Relaxed structures from a DFT study of an O vacancy holding one H in amorphous In-Ga-Zn oxide (In:Ga:Zn = 2:1:3)

They can include metastable forms and reference structures, such as a clean host or a free molecule. Learned potentials proposed many of the starting structures, and made any amorphous part.

A periodic cell (Ga12HIn24O89Zn36, charge +1), relaxed in r2SCAN:
162
Lattice="12.6329 0 0 0 12.6329 0 0 0 12.6329" pbc="T T T"
In 5.439 2.876 0.015
Zn 8.512 9.493 0.018
In 6.406 12.058 0.083
Zn 10.96 7.09 0.296
In 1.848 8.419 0.414
Zn 11.467 9.882 0.398
O 3.403 2.155 0.522
Ga 0.654 5.149 0.491
Zn 4.237 5.722 0.493
Zn 1.399 1.839 0.624
O 8.447 11.328 0.591
Zn 10.923 0.549 0.734
O 1.634 10.791 0.703
O 12.081 2.041 0.849
O 2.253 6.131 0.86
O 5.526 7.094 0.962
O 12.483 8.335 1.14
O 5.622 10.311 1.085
Zn 3.588 10.82 1.322
O 6.269 1.101 1.361
O 9.323 3.959 1.548
O 11.236 11.432 1.586
O 5.052 4.205 1.684
In 8.006 2.275 1.819
In 8.085 6.779 1.834
O 8.033 8.816 1.888
O 9.511 0.883 2.131
O 10.268 6.595 2.097
O 2.946 8.94 2.139
O 0.055 4.606 2.171
Ga 9.286 11.626 2.205
Zn 0.58 11.714 2.165
Zn 3.708 2.828 2.368
Zn 4.548 7.927 2.408
O 1.395 0.897 2.464
Ga 6.712 9.891 2.545
Zn 2.135 5.687 2.835
Zn 11.751 7.737 2.861
In 10.715 4.677 2.959
Zn 0.641 2.728 3.093
O 7.335 11.529 3.12
O 3.956 11.651 3.081
Zn 5.699 0.178 3.187
Ga 5.495 5.116 3.261
O 7.237 5.676 3.304
O 4.071 6.301 3.379
O 2.45 3.881 3.471
Zn 1.565 8.905 3.576
O 4.52 1.672 3.664
O 0.926 7.033 3.668
O 5.525 9.064 3.731
O 0.911 10.686 3.775
O 7.985 2.396 3.888
O 11.333 2.652 3.889
O 9.871 11.602 3.973
In 2.748 0.579 4.128
O 11.134 8.817 4.22
In 9.759 1.236 4.265
H 11.502 3.162 4.711
In 3.996 10.322 4.707
O 9.725 4.791 4.811
In 11.692 10.754 4.767
O 1.406 2.095 4.949
O 5.659 4.283 4.909
In 7.799 4.201 5.039
Zn 3.782 6.973 5.164
O 2.767 8.673 5.245
In 7.933 11.515 5.222
O 6.082 12.617 5.331
Zn 5.648 2.113 5.376
Ga 2.508 3.616 5.426
O 12.303 4.855 5.374
Ga 0.773 6.269 5.369
Zn 9.701 8.709 5.446
O 7.979 9.462 5.375
Zn 6.369 8.557 5.514
O 2.526 5.596 5.791
O 3.194 11.969 5.816
O 12.34 12.404 5.944
O 9.196 0.342 6.039
O 3.92 2.618 6.133
O 5.308 7.173 6.323
O 5.12 9.911 6.502
In 0.098 1.846 6.551
O 7.21 2.611 6.615
In 10.706 5.253 6.646
O 10.768 10.141 6.63
Zn 5.553 5.251 6.655
O 0.487 7.502 6.687
O 10.041 7.258 6.767
Zn 1.47 11.844 6.832
O 7.531 5.47 6.928
Ga 1.969 8.573 6.965
In 5.106 11.922 7.114
O 1.77 3.672 7.318
Zn 11.537 8.509 7.385
Zn 10.912 11.992 7.356
O 1.297 10.108 7.541
Zn 8.172 0.969 7.571
Zn 8.378 7.116 7.738
O 1.617 0.89 7.801
Zn 2.738 5.507 7.853
In 3.29 2.216 8.029
O 9.705 3.945 8.076
In 5.058 8.393 8.145
O 7.002 12.033 8.118
Zn 10.789 2.286 8.223
O 4.535 4.624 8.239
O 3.047 7.65 8.176
In 7.597 3.826 8.29
O 9.884 0.618 8.591
O 4.649 0.659 8.609
O 7.133 8.353 8.572
Zn 0.517 4.037 8.73
O 11.808 5.48 8.677
O 12.197 11.953 9.017
O 11.944 8.54 9.302
Zn 0.435 10.199 9.3
O 7.567 2.006 9.377
O 4.99 10.168 9.371
Zn 0.728 0.881 9.535
In 7.266 10.349 9.534
Ga 6.232 0.691 9.641
O 12.23 2.559 9.641
O 1.847 5.406 9.641
O 9.277 6.904 9.644
Zn 10.139 5.158 9.667
O 9.332 10.337 9.822
O 6.97 5.003 9.948
Ga 5.129 5.16 9.9
O 2.695 2.402 9.978
O 5.033 7.014 10.033
In 0.171 6.735 10.059
Zn 10.183 8.652 10.165
Zn 3.173 7.555 10.318
O 2.062 10.863 10.307
In 10.48 12 10.267
In 7.382 7.037 10.557
Ga 3.802 10.449 10.745
O 7.026 12.063 10.776
Zn 8.668 2.019 10.94
Zn 2.512 4.054 10.922
O 5.388 1.558 11.097
O 9.878 3.864 11.12
O 1.485 7.909 11.079
In 3.409 0.97 11.303
O 7.119 8.948 11.378
O 1.28 0.654 11.542
O 4.387 4.554 11.508
O 11.952 10.942 11.491
O 10.212 1.038 11.56
In 11.706 2.832 11.622
Ga 1.048 11.468 11.734
O 3.74 8.929 11.831
O 12.03 5.857 11.928
O 4.186 11.773 12.03
O 1.08 3.656 12.15
O 10.163 8.643 12.159
O 7.577 3.002 12.428
O 8.196 6.175 12.449
Ga 8.772 4.456 12.486
Zn 5.543 8.683 12.472

A periodic cell (Ga12HIn24O89Zn36, charge +1), relaxed in HSE06:
162
Lattice="12.6329 0 0 0 12.6329 0 0 0 12.6329" pbc="T T T"
In 5.433 2.879 0.006
Zn 8.505 9.481 0.024
In 6.405 12.052 0.088
Zn 10.991 7.111 0.309
In 1.841 8.408 0.414
Zn 11.475 9.895 0.4
O 3.408 2.168 0.52
Ga 0.649 5.129 0.503
Zn 4.223 5.708 0.49
Zn 1.391 1.833 0.611
O 8.428 11.313 0.61
Zn 10.898 0.549 0.706
O 1.627 10.799 0.703
O 12.071 2.024 0.802
O 2.238 6.11 0.881
O 5.479 7.098 0.954
O 5.616 10.315 1.076
O 12.489 8.348 1.155
O 6.271 1.096 1.349
Zn 3.58 10.81 1.32
O 9.309 3.948 1.548
O 11.223 11.445 1.583
O 5.059 4.199 1.685
In 7.995 2.269 1.813
In 8.12 6.775 1.84
O 8.008 8.797 1.886
O 9.496 0.889 2.119
O 10.279 6.576 2.096
O 2.928 8.928 2.127
O 0.031 4.576 2.173
Ga 9.294 11.633 2.199
Zn 0.577 11.717 2.169
Zn 3.712 2.839 2.373
Zn 4.539 7.93 2.415
O 1.394 0.913 2.468
Ga 6.705 9.894 2.531
In 10.699 4.653 2.944
Zn 2.145 5.694 2.854
Zn 11.748 7.727 2.879
Zn 0.644 2.732 3.129
O 7.325 11.523 3.12
O 3.944 11.644 3.083
Zn 5.687 0.173 3.183
Ga 5.51 5.127 3.249
O 7.248 5.682 3.284
O 4.085 6.302 3.392
O 2.446 3.882 3.488
Zn 1.569 8.904 3.58
O 4.512 1.668 3.666
O 0.916 7.027 3.69
O 5.518 9.085 3.725
O 0.877 10.673 3.77
O 7.99 2.408 3.869
O 11.319 2.642 3.909
O 9.87 11.62 3.963
In 2.752 0.582 4.117
In 9.741 1.238 4.25
O 11.083 8.839 4.187
H 11.464 3.155 4.727
In 3.999 10.335 4.714
O 9.728 4.78 4.799
In 11.673 10.748 4.759
O 5.683 4.298 4.897
O 1.424 2.084 4.96
In 7.806 4.196 5.033
Zn 3.787 6.977 5.176
O 2.779 8.687 5.244
In 7.932 11.52 5.198
O 6.087 12.616 5.334
Zn 5.648 2.126 5.38
Ga 2.515 3.614 5.441
O 12.3 4.864 5.422
Ga 0.776 6.264 5.391
O 7.979 9.486 5.4
Zn 6.36 8.591 5.508
Zn 9.698 8.714 5.467
O 2.528 5.599 5.798
O 3.197 11.98 5.795
O 12.342 12.387 5.936
O 9.167 0.351 6.007
O 3.933 2.637 6.149
O 5.319 7.192 6.327
In 0.1 1.821 6.538
O 5.107 9.929 6.508
O 7.223 2.63 6.604
In 10.686 5.249 6.643
Zn 5.58 5.27 6.649
O 10.794 10.122 6.629
O 0.51 7.518 6.687
O 10.043 7.25 6.774
Zn 1.476 11.835 6.812
O 7.552 5.465 6.926
Ga 1.99 8.579 6.969
In 5.126 11.93 7.105
O 1.789 3.667 7.32
Zn 11.549 8.484 7.4
Zn 10.938 11.972 7.358
Zn 8.175 0.95 7.569
O 1.331 10.109 7.55
O 1.614 0.88 7.794
Zn 8.38 7.112 7.757
Zn 2.759 5.49 7.862
In 3.276 2.187 8.018
O 9.707 3.951 8.076
In 5.074 8.403 8.149
O 6.995 12.032 8.138
Zn 10.79 2.281 8.208
O 4.561 4.659 8.237
O 3.073 7.669 8.182
In 7.604 3.823 8.28
O 9.896 0.6 8.565
O 4.66 0.659 8.584
O 7.135 8.369 8.574
Zn 0.503 4.041 8.701
O 11.804 5.489 8.694
O 12.198 11.943 9.026
O 11.954 8.527 9.321
Zn 0.447 10.193 9.292
O 7.565 2.003 9.364
O 4.996 10.156 9.386
Zn 0.729 0.878 9.529
In 7.264 10.35 9.547
Ga 6.227 0.69 9.638
O 12.23 2.556 9.633
O 1.838 5.395 9.629
Zn 10.136 5.162 9.671
O 9.267 6.91 9.66
O 9.324 10.346 9.84
O 6.981 5.006 9.932
Ga 5.144 5.168 9.901
O 2.715 2.388 9.968
O 5.056 7.017 10.048
In 0.183 6.72 10.072
Zn 10.188 8.661 10.179
Zn 3.19 7.582 10.312
O 2.058 10.843 10.319
In 10.481 12 10.253
In 7.382 7.034 10.564
Ga 3.803 10.462 10.746
O 6.998 12.059 10.784
Zn 8.652 2.03 10.939
Zn 2.507 4.042 10.905
O 5.386 1.574 11.086
O 9.881 3.869 11.135
O 1.5 7.867 11.1
In 3.419 0.984 11.315
O 7.12 8.934 11.379
O 1.304 0.647 11.532
O 10.193 1.03 11.529
O 4.39 4.551 11.498
O 11.948 10.975 11.505
In 11.701 2.824 11.599
Ga 1.052 11.47 11.732
O 3.731 8.945 11.827
O 12.043 5.866 11.943
O 4.184 11.788 12.02
O 1.07 3.655 12.14
O 10.169 8.65 12.173
O 7.567 3.005 12.434
Ga 8.765 4.453 12.491
O 8.177 6.163 12.464
Zn 5.532 8.675 12.463

A periodic cell (Ga12HIn24O89Zn36, charge +1), relaxed in r2SCAN:
162
Lattice="12.6329 0 0 0 12.6329 0 0 0 12.6329" pbc="T T T"
In 5.421 2.848 0.017
Zn 8.517 9.473 0.038
In 6.418 12.026 0.099
Zn 10.965 7.06 0.293
In 1.845 8.4 0.418
Zn 11.473 9.858 0.397
O 3.391 2.138 0.537
Ga 0.649 5.155 0.466
Zn 4.228 5.7 0.492
Zn 1.389 1.846 0.639
O 8.462 11.315 0.592
Zn 10.931 0.556 0.741
O 1.641 10.757 0.699
O 12.073 2.062 0.862
O 2.256 6.125 0.851
O 5.514 7.071 0.962
O 5.63 10.285 1.101
O 12.481 8.308 1.159
Zn 3.596 10.793 1.325
O 6.257 1.077 1.367
O 9.25 3.948 1.523
O 11.253 11.426 1.564
O 5.045 4.181 1.689
In 7.989 2.242 1.827
In 8.11 6.747 1.837
O 8.036 8.788 1.901
O 9.521 0.883 2.13
O 10.27 6.526 2.079
O 0.065 4.679 2.157
O 2.941 8.914 2.153
Ga 9.295 11.634 2.207
Zn 0.582 11.676 2.158
Zn 3.689 2.816 2.383
Zn 4.543 7.895 2.413
O 1.396 0.852 2.465
Ga 6.72 9.866 2.566
Zn 2.092 5.628 2.813
In 10.694 4.542 2.897
Zn 11.71 7.673 2.864
Zn 0.559 2.589 3.146
O 7.343 11.518 3.107
O 3.964 11.623 3.086
Zn 5.696 0.157 3.199
Ga 5.497 5.097 3.262
O 7.235 5.674 3.311
O 4.058 6.265 3.38
O 2.421 3.845 3.499
Zn 1.546 8.868 3.568
O 4.52 1.659 3.671
O 0.901 6.989 3.685
O 5.519 9.039 3.739
O 0.922 10.655 3.772
O 8.067 2.443 3.888
O 11.404 2.762 3.924
O 9.902 11.601 3.961
In 2.76 0.543 4.125
O 11.156 8.777 4.238
In 9.904 1.34 4.258
In 3.972 10.281 4.706
O 9.778 4.913 4.815
In 11.699 10.735 4.752
O 5.692 4.276 4.916
O 1.45 2.04 4.984
In 7.85 4.233 5.021
H 12.109 4.158 5.004
Zn 3.823 6.955 5.164
In 7.999 11.568 5.186
O 6.122 0.006 5.322
O 2.75 8.628 5.256
Zn 5.684 2.12 5.379
Ga 2.553 3.569 5.435
Ga 0.857 6.307 5.39
Zn 9.69 8.729 5.433
O 7.98 9.505 5.353
Zn 6.384 8.583 5.529
O 12.368 4.857 5.644
O 2.553 5.583 5.797
O 3.204 11.939 5.817
O 12.351 12.38 5.924
O 9.25 0.402 6.004
O 3.969 2.609 6.159
O 5.338 7.173 6.331
In 0.051 1.811 6.505
O 5.108 9.899 6.504
O 7.242 2.624 6.61
O 10.761 10.153 6.617
Zn 5.597 5.251 6.655
In 10.567 5.298 6.734
O 0.488 7.471 6.725
O 10.026 7.316 6.794
Zn 1.475 11.828 6.834
O 7.588 5.475 6.933
Ga 1.974 8.56 6.991
In 5.137 11.918 7.084
O 1.808 3.661 7.317
Zn 10.912 11.999 7.343
Zn 11.543 8.546 7.388
Zn 8.184 0.97 7.549
O 1.263 10.088 7.536
O 1.596 0.874 7.787
Zn 8.364 7.151 7.761
Zn 2.77 5.472 7.864
In 3.275 2.164 8.027
O 9.689 3.919 8.123
O 7.015 12.032 8.117
Zn 10.791 2.266 8.226
O 4.576 4.639 8.241
O 3.057 7.641 8.192
In 5.059 8.393 8.155
In 7.582 3.816 8.303
O 4.651 0.63 8.591
O 9.876 0.601 8.592
O 7.128 8.367 8.589
Zn 0.5 4.023 8.683
O 11.782 5.471 8.661
O 12.199 11.953 9.013
O 11.946 8.535 9.302
Zn 0.432 10.201 9.317
O 7.561 1.992 9.376
O 5 10.158 9.389
Zn 0.73 0.887 9.533
In 7.269 10.358 9.547
Ga 6.221 0.688 9.638
O 12.227 2.561 9.637
O 1.829 5.378 9.62
Zn 10.141 5.15 9.713
O 9.274 6.896 9.655
O 9.334 10.323 9.833
Ga 5.14 5.153 9.917
O 2.66 2.359 9.973
O 6.981 4.996 9.966
In 0.179 6.726 10.031
O 5.045 7.008 10.052
Zn 10.189 8.64 10.178
Zn 3.189 7.554 10.336
O 2.076 10.87 10.306
In 10.49 11.983 10.266
In 7.379 7.04 10.572
Ga 3.81 10.444 10.757
O 7.024 12.075 10.787
Zn 8.667 1.975 10.933
Zn 2.501 4.028 10.898
O 5.348 1.568 11.068
O 9.866 3.84 11.13
O 1.491 7.888 11.077
In 3.388 0.948 11.32
O 7.12 8.951 11.393
O 4.371 4.534 11.504
O 11.969 10.885 11.464
O 1.258 0.639 11.566
O 10.228 1.021 11.557
In 11.707 2.827 11.618
Ga 1.049 11.45 11.738
O 3.74 8.925 11.845
O 12.025 5.848 11.887
O 4.194 11.762 12.05
O 1.078 3.65 12.143
O 10.163 8.619 12.171
O 7.552 2.953 12.409
O 8.169 6.156 12.445
Ga 8.712 4.427 12.454
Zn 5.544 8.663 12.485

A periodic cell (Ga12HIn24O89Zn36, charge +1), relaxed in HSE06:
162
Lattice="12.6329 0 0 0 12.6329 0 0 0 12.6329" pbc="T T T"
In 5.42 2.855 0.008
Zn 8.508 9.46 0.048
In 6.416 12.024 0.104
Zn 10.991 7.077 0.307
In 1.838 8.39 0.415
Zn 11.48 9.871 0.398
O 3.397 2.151 0.529
Ga 0.644 5.137 0.473
Zn 4.213 5.688 0.488
Zn 1.385 1.837 0.62
O 8.441 11.299 0.613
Zn 10.905 0.557 0.717
O 1.632 10.763 0.696
O 12.07 2.042 0.816
O 2.241 6.106 0.867
O 5.466 7.077 0.95
O 5.625 10.291 1.09
O 12.487 8.32 1.171
Zn 3.587 10.785 1.32
O 6.264 1.074 1.358
O 9.252 3.936 1.533
O 11.239 11.438 1.563
O 5.052 4.175 1.69
In 7.982 2.241 1.825
In 8.149 6.743 1.853
O 8.012 8.768 1.903
O 9.505 0.886 2.123
O 10.284 6.507 2.086
O 2.925 8.903 2.136
O 0.052 4.65 2.158
Ga 9.302 11.64 2.203
Zn 0.579 11.679 2.159
Zn 3.696 2.823 2.385
Zn 4.534 7.897 2.418
O 1.399 0.864 2.464
Ga 6.712 9.869 2.55
Zn 2.097 5.629 2.825
In 10.693 4.52 2.902
Zn 11.71 7.668 2.879
O 7.33 11.511 3.11
O 3.952 11.615 3.088
Zn 5.686 0.152 3.196
Zn 0.558 2.586 3.165
Ga 5.51 5.107 3.252
O 7.245 5.673 3.295
O 4.071 6.267 3.391
O 2.423 3.846 3.514
Zn 1.553 8.87 3.566
O 4.511 1.653 3.672
O 0.897 6.986 3.702
O 5.511 9.058 3.732
O 0.886 10.643 3.766
O 8.061 2.447 3.874
O 11.388 2.74 3.919
O 9.899 11.612 3.953
In 2.763 0.545 4.113
In 9.882 1.342 4.248
O 11.117 8.791 4.218
In 3.978 10.294 4.713
In 11.679 10.728 4.746
O 9.773 4.891 4.816
O 5.709 4.291 4.907
O 1.46 2.031 4.987
In 7.85 4.222 5.019
H 12.116 4.177 5.034
Zn 3.827 6.961 5.172
In 7.995 11.57 5.164
O 6.125 0.004 5.329
O 2.761 8.644 5.254
Zn 5.683 2.127 5.385
Ga 2.558 3.564 5.441
Ga 0.866 6.312 5.406
O 7.982 9.526 5.38
Zn 6.375 8.615 5.52
Zn 9.688 8.732 5.458
O 12.346 4.891 5.658
O 2.554 5.588 5.804
O 3.206 11.95 5.797
O 12.348 12.365 5.915
O 9.221 0.406 5.973
O 3.976 2.623 6.173
O 5.347 7.193 6.333
In 0.052 1.791 6.49
O 5.096 9.917 6.509
O 7.25 2.641 6.607
Zn 5.622 5.272 6.649
O 10.786 10.133 6.619
In 10.542 5.291 6.733
O 0.512 7.487 6.726
O 10.026 7.303 6.805
Zn 1.479 11.82 6.812
O 7.606 5.47 6.938
Ga 1.997 8.569 6.994
In 5.154 11.924 7.082
O 1.815 3.655 7.307
Zn 10.935 11.979 7.346
Zn 11.553 8.518 7.402
Zn 8.187 0.954 7.546
O 1.293 10.091 7.542
O 1.59 0.863 7.78
Zn 8.365 7.146 7.786
Zn 2.785 5.452 7.868
In 3.259 2.135 8.012
O 9.688 3.924 8.128
O 7.007 12.033 8.138
Zn 10.793 2.261 8.213
O 4.598 4.675 8.238
O 3.082 7.667 8.198
In 5.076 8.403 8.158
In 7.588 3.812 8.299
O 4.66 0.631 8.571
O 9.887 0.585 8.568
O 7.13 8.385 8.588
Zn 0.488 4.024 8.659
O 11.775 5.48 8.669
O 12.197 11.944 9.021
O 11.954 8.521 9.32
Zn 0.442 10.196 9.307
O 7.56 1.99 9.369
O 5.006 10.15 9.401
Zn 0.729 0.883 9.525
Ga 6.219 0.684 9.636
O 12.228 2.557 9.634
O 1.817 5.366 9.603
In 7.268 10.358 9.56
Zn 10.138 5.154 9.718
O 9.264 6.902 9.675
O 9.327 10.334 9.849
Ga 5.152 5.165 9.916
O 2.684 2.35 9.96
O 6.989 5 9.952
In 0.188 6.711 10.042
O 5.067 7.014 10.066
Zn 10.193 8.651 10.194
Zn 3.204 7.585 10.327
O 2.071 10.848 10.313
In 10.489 11.985 10.253
In 7.381 7.031 10.589
Ga 3.811 10.459 10.755
O 6.995 12.065 10.795
Zn 8.653 1.994 10.938
Zn 2.497 4.018 10.881
O 5.353 1.578 11.064
O 9.873 3.849 11.15
O 1.504 7.844 11.096
In 3.401 0.965 11.326
O 7.122 8.934 11.394
O 10.209 1.014 11.53
O 4.374 4.533 11.492
O 11.965 10.918 11.477
O 1.287 0.632 11.551
In 11.704 2.82 11.599
Ga 1.054 11.451 11.733
O 3.729 8.943 11.837
O 12.036 5.857 11.899
O 4.188 11.778 12.039
O 1.069 3.649 12.13
O 10.168 8.626 12.186
O 7.547 2.964 12.423
Ga 8.719 4.427 12.474
O 8.159 6.146 12.469
Zn 5.532 8.658 12.473

A periodic cell (Ga12HIn24O89Zn36, charge +1), relaxed in r2SCAN:
162
Lattice="12.6329 0 0 0 12.6329 0 0 0 12.6329" pbc="T T T"
In 5.48 2.896 0.038
Ga 8.939 4.442 0.01
Zn 8.514 9.414 0.066
In 6.41 12.035 0.139
Zn 11.478 9.792 0.327
Ga 0.622 5.231 0.412
Zn 10.934 7.022 0.358
In 1.84 8.407 0.406
O 3.435 2.226 0.501
Zn 4.189 5.705 0.496
Zn 1.472 1.887 0.649
O 8.407 11.267 0.576
O 1.603 10.736 0.678
Zn 10.922 0.495 0.754
O 2.246 6.158 0.809
O 5.46 7.089 0.897
O 12.124 1.981 0.962
O 12.484 8.277 1.118
O 5.608 10.279 1.068
O 6.291 1.133 1.339
Zn 3.567 10.804 1.319
O 11.142 11.311 1.487
O 9.494 3.896 1.687
O 5.052 4.211 1.676
In 8.045 2.292 1.882
O 8.024 8.762 1.923
In 8.228 6.72 1.987
O 9.49 0.823 2.101
O 0.096 4.875 2.122
O 2.958 8.961 2.117
O 1.623 0.661 2.217
O 10.34 6.533 2.201
Zn 0.499 11.614 2.158
Ga 9.263 11.563 2.179
Zn 3.684 2.848 2.397
Zn 4.545 7.916 2.382
Ga 6.69 9.853 2.535
Zn 1.969 5.645 2.789
Zn 11.824 7.685 2.895
Zn 0.073 1.659 3.048
O 7.288 11.506 3.096
O 4.072 11.584 3.074
Zn 5.765 0.207 3.198
H 11.957 0.118 3.343
In 10.964 4.593 3.262
Ga 5.436 5.106 3.281
O 7.209 5.593 3.316
O 4.099 6.357 3.408
O 2.702 4.056 3.536
Zn 1.639 8.969 3.604
O 4.552 1.663 3.678
O 1.027 7.132 3.707
O 5.543 9.023 3.743
O 0.997 10.738 3.845
O 7.973 2.292 3.938
In 2.825 0.437 3.991
O 9.774 11.506 3.962
In 9.813 1.167 4.25
O 11.215 8.87 4.192
O 11.402 2.516 4.319
O 1.537 1.954 4.624
In 4.08 10.304 4.743
In 11.692 10.855 4.69
O 5.633 4.254 4.935
O 9.623 4.778 4.888
In 7.75 4.118 5.042
O 12.104 5.235 5.134
Zn 3.749 6.945 5.176
In 7.913 11.479 5.197
Ga 2.42 3.612 5.306
O 2.812 8.698 5.305
Zn 5.542 2.135 5.401
Ga 0.797 6.393 5.402
Zn 9.75 8.752 5.377
O 7.989 9.423 5.377
O 6.082 12.602 5.372
Zn 6.397 8.486 5.508
O 3.22 11.956 5.822
O 2.474 5.61 5.94
O 9.189 0.295 6.044
O 12.24 12.497 6.027
In 0.121 1.851 6.099
O 3.814 2.759 6.197
O 5.287 7.161 6.353
O 5.196 9.907 6.525
In 10.642 5.338 6.625
O 10.808 10.187 6.571
O 7.115 2.594 6.678
Zn 5.543 5.239 6.666
O 1.078 3.537 6.824
O 10.01 7.342 6.775
O 0.527 7.567 6.776
Zn 1.472 11.896 6.814
O 7.517 5.465 6.986
Ga 1.992 8.673 6.998
In 5.116 11.904 7.154
Zn 11.536 8.57 7.369
Zn 10.834 11.973 7.376
Zn 8.106 0.968 7.504
O 1.29 10.191 7.569
O 1.521 0.973 7.698
Zn 8.358 7.149 7.756
Zn 2.826 5.757 7.894
In 3.248 2.152 8.01
O 9.711 3.915 8.091
O 3.071 7.77 8.237
In 5.115 8.419 8.159
O 6.982 12.085 8.191
In 7.581 3.837 8.33
O 4.482 4.684 8.262
O 9.823 0.569 8.601
O 4.622 0.664 8.623
Zn 0.469 4.055 8.581
O 11.752 5.513 8.601
O 7.162 8.401 8.602
Zn 10.499 2.289 8.705
O 12.168 11.997 9.019
O 11.935 8.575 9.295
Zn 0.416 10.247 9.329
O 7.625 2.031 9.431
O 5.005 10.219 9.379
Zn 0.716 0.903 9.473
O 1.759 5.305 9.471
O 12.196 2.586 9.579
In 7.266 10.374 9.594
Ga 6.24 0.735 9.656
Zn 10.175 5.163 9.723
O 9.267 6.874 9.658
O 9.336 10.331 9.83
O 2.575 2.406 9.905
Ga 5.116 5.185 9.923
O 6.95 4.996 10.005
In 0.177 6.756 9.975
O 5.065 7.045 10.046
Zn 10.172 8.625 10.167
O 2.073 10.947 10.294
In 10.489 11.966 10.303
Zn 3.257 7.675 10.366
In 7.423 6.99 10.657
Ga 3.811 10.543 10.74
O 7.005 12.119 10.824
Zn 2.476 4.076 10.867
O 5.344 1.724 11.001
Zn 8.638 2.039 11.062
O 1.53 7.825 11.058
O 9.951 3.841 11.179
In 3.4 1.045 11.292
O 7.13 8.925 11.39
O 11.997 10.889 11.441
O 1.243 0.707 11.528
O 4.314 4.568 11.482
O 10.269 1.051 11.561
In 11.771 2.776 11.661
Ga 1.06 11.512 11.745
O 11.998 5.894 11.821
O 3.727 9.024 11.819
O 4.187 11.858 12.036
O 1.044 3.673 12.126
O 10.148 8.57 12.148
Zn 5.524 8.674 12.45
O 7.647 3.049 12.509
O 8.321 6.15 12.555

A periodic cell (Ga12HIn24O89Zn36, charge +1), relaxed in HSE06:
162
Lattice="12.6329 0 0 0 12.6329 0 0 0 12.6329" pbc="T T T"
In 5.482 2.889 0.044
Ga 8.946 4.434 0.037
Zn 8.502 9.401 0.074
In 6.411 12.034 0.142
Zn 11.487 9.806 0.319
Ga 0.617 5.216 0.412
Zn 10.96 7.041 0.369
In 1.836 8.392 0.402
O 3.439 2.229 0.507
Zn 4.175 5.687 0.496
Zn 1.472 1.864 0.633
O 8.39 11.25 0.595
Zn 10.915 0.499 0.733
O 1.603 10.727 0.662
O 2.231 6.141 0.825
O 12.129 1.974 0.927
O 5.417 7.092 0.884
O 12.491 8.293 1.129
O 5.606 10.286 1.058
O 6.3 1.128 1.333
Zn 3.564 10.787 1.313
O 11.143 11.322 1.482
O 9.497 3.883 1.704
O 5.064 4.201 1.681
In 8.05 2.283 1.887
O 7.994 8.743 1.924
In 8.251 6.721 2.004
O 9.488 0.821 2.086
O 0.072 4.861 2.117
O 2.945 8.947 2.102
Zn 0.504 11.599 2.149
O 1.61 0.655 2.221
O 10.343 6.526 2.204
Ga 9.278 11.566 2.167
Zn 3.692 2.867 2.413
Zn 4.536 7.909 2.391
Ga 6.682 9.86 2.526
Zn 1.93 5.631 2.793
Zn 11.816 7.687 2.909
Zn 0.064 1.66 3.037
O 7.274 11.506 3.097
O 4.055 11.578 3.075
Zn 5.756 0.203 3.2
In 10.955 4.594 3.276
Ga 5.464 5.111 3.277
O 7.232 5.583 3.303
H 11.896 0.148 3.358
O 4.13 6.35 3.425
O 2.684 4.06 3.551
Zn 1.643 8.964 3.598
O 4.546 1.659 3.685
O 1.018 7.129 3.72
O 5.529 9.046 3.736
O 0.95 10.716 3.836
O 8.003 2.281 3.931
O 9.77 11.505 3.946
In 2.827 0.439 3.976
In 9.838 1.155 4.23
O 11.167 8.874 4.184
O 11.401 2.525 4.321
O 1.551 1.945 4.619
In 4.077 10.317 4.748
In 11.67 10.837 4.688
O 5.661 4.254 4.93
O 9.617 4.758 4.901
In 7.761 4.083 5.045
O 12.067 5.284 5.141
Zn 3.745 6.944 5.181
In 7.917 11.49 5.17
Ga 2.404 3.614 5.318
O 2.817 8.708 5.298
Zn 5.52 2.154 5.412
Ga 0.79 6.398 5.416
Zn 9.733 8.756 5.408
O 7.979 9.451 5.385
O 6.091 12.601 5.383
Zn 6.381 8.52 5.501
O 3.221 11.969 5.801
O 2.458 5.615 5.948
O 9.187 0.295 6.013
O 12.24 12.493 6.011
In 0.124 1.833 6.062
O 3.8 2.787 6.224
O 5.291 7.177 6.354
O 5.17 9.918 6.529
In 10.617 5.346 6.628
O 10.825 10.177 6.575
O 7.124 2.602 6.683
Zn 5.575 5.261 6.663
O 1.021 3.532 6.784
O 10.002 7.34 6.796
O 0.542 7.582 6.777
Zn 1.477 11.893 6.793
O 7.533 5.459 7.006
Ga 2.008 8.678 6.995
In 5.149 11.899 7.152
Zn 11.542 8.553 7.382
Zn 10.846 11.97 7.364
Zn 8.114 0.956 7.488
O 1.313 10.196 7.564
O 1.513 0.973 7.686
Zn 8.351 7.147 7.79
Zn 2.852 5.766 7.899
In 3.249 2.096 8.002
O 9.712 3.924 8.104
O 3.09 7.784 8.235
In 5.128 8.426 8.163
O 6.99 12.087 8.207
In 7.588 3.833 8.335
O 4.512 4.724 8.262
O 9.836 0.574 8.578
O 4.645 0.654 8.604
Zn 0.456 4.062 8.552
O 11.745 5.524 8.61
O 7.163 8.444 8.572
Zn 10.5 2.296 8.715
O 12.167 11.996 9.018
O 11.944 8.565 9.313
Zn 0.422 10.249 9.31
O 7.628 2.032 9.436
O 1.75 5.294 9.447
O 5.012 10.212 9.385
Zn 0.715 0.903 9.466
O 12.199 2.588 9.581
In 7.27 10.369 9.598
Ga 6.251 0.729 9.66
Zn 10.173 5.173 9.733
O 9.252 6.884 9.686
O 2.607 2.389 9.893
Ga 5.129 5.197 9.927
O 9.333 10.346 9.851
O 6.959 4.995 10.008
In 0.187 6.746 9.982
O 5.087 7.051 10.054
Zn 10.175 8.639 10.185
O 2.072 10.927 10.289
In 10.493 11.975 10.284
Zn 3.274 7.697 10.359
In 7.432 6.964 10.702
Ga 3.815 10.554 10.733
Zn 2.474 4.066 10.841
O 6.983 12.1 10.831
O 5.356 1.719 11.01
Zn 8.631 2.055 11.074
O 1.549 7.775 11.075
O 9.961 3.849 11.204
In 3.416 1.058 11.305
O 7.133 8.897 11.389
O 11.995 10.922 11.445
O 1.274 0.696 11.515
O 10.266 1.052 11.534
O 4.314 4.564 11.471
In 11.772 2.777 11.65
Ga 1.071 11.507 11.731
O 12.006 5.906 11.828
O 3.72 9.039 11.81
O 4.184 11.868 12.021
O 1.037 3.675 12.108
O 10.151 8.579 12.165
Zn 5.514 8.672 12.44
O 7.648 3.049 12.531
O 8.312 6.133 12.584
